Relaxed crystal structures

ErCuIn (P-62m), relaxed in r2SCAN:
{"group": "P-62m", "cell": {"a": 7.427, "c": 3.828}, "sites": [["Er", "3f", 0.4094, 0, 0], ["Cu", "1a", 0, 0, 0], ["Cu", "2d", "1/3", "2/3", 0.5], ["In", "3g", 0.7431, 0, 0.5]]}

DyPdIn (P-62m), relaxed in r2SCAN:
{"group": "P-62m", "cell": {"a": 7.685, "c": 3.8}, "sites": [["Dy", "3f", 0.4079, 0, 0], ["Pd", "1a", 0, 0, 0], ["Pd", "2d", "1/3", "2/3", 0.5], ["In", "3g", 0.7403, 0, 0.5]]}

ErIrIn (P-62m), relaxed in r2SCAN:
{"group": "P-62m", "cell": {"a": 7.416, "c": 3.922}, "sites": [["Er", "3f", 0.4049, 0, 0], ["Ir", "1a", 0, 0, 0], ["Ir", "2d", "1/3", "2/3", 0.5], ["In", "3g", 0.7424, 0, 0.5]]}

YbPdIn (P-62m), relaxed in r2SCAN:
{"group": "P-62m", "cell": {"a": 7.586, "c": 3.949}, "sites": [["Yb", "3f", 0.4066, 0, 0], ["Pd", "1a", 0, 0, 0], ["Pd", "2d", "1/3", "2/3", 0.5], ["In", "3g", 0.7416, 0, 0.5]]}

YbPtIn (P-62m), relaxed in r2SCAN:
{"group": "P-62m", "cell": {"a": 7.507, "c": 3.986}, "sites": [["Yb", "3f", 0.4064, 0, 0], ["Pt", "1a", 0, 0, 0], ["Pt", "2d", "1/3", "2/3", 0.5], ["In", "3g", 0.7413, 0, 0.5]]}
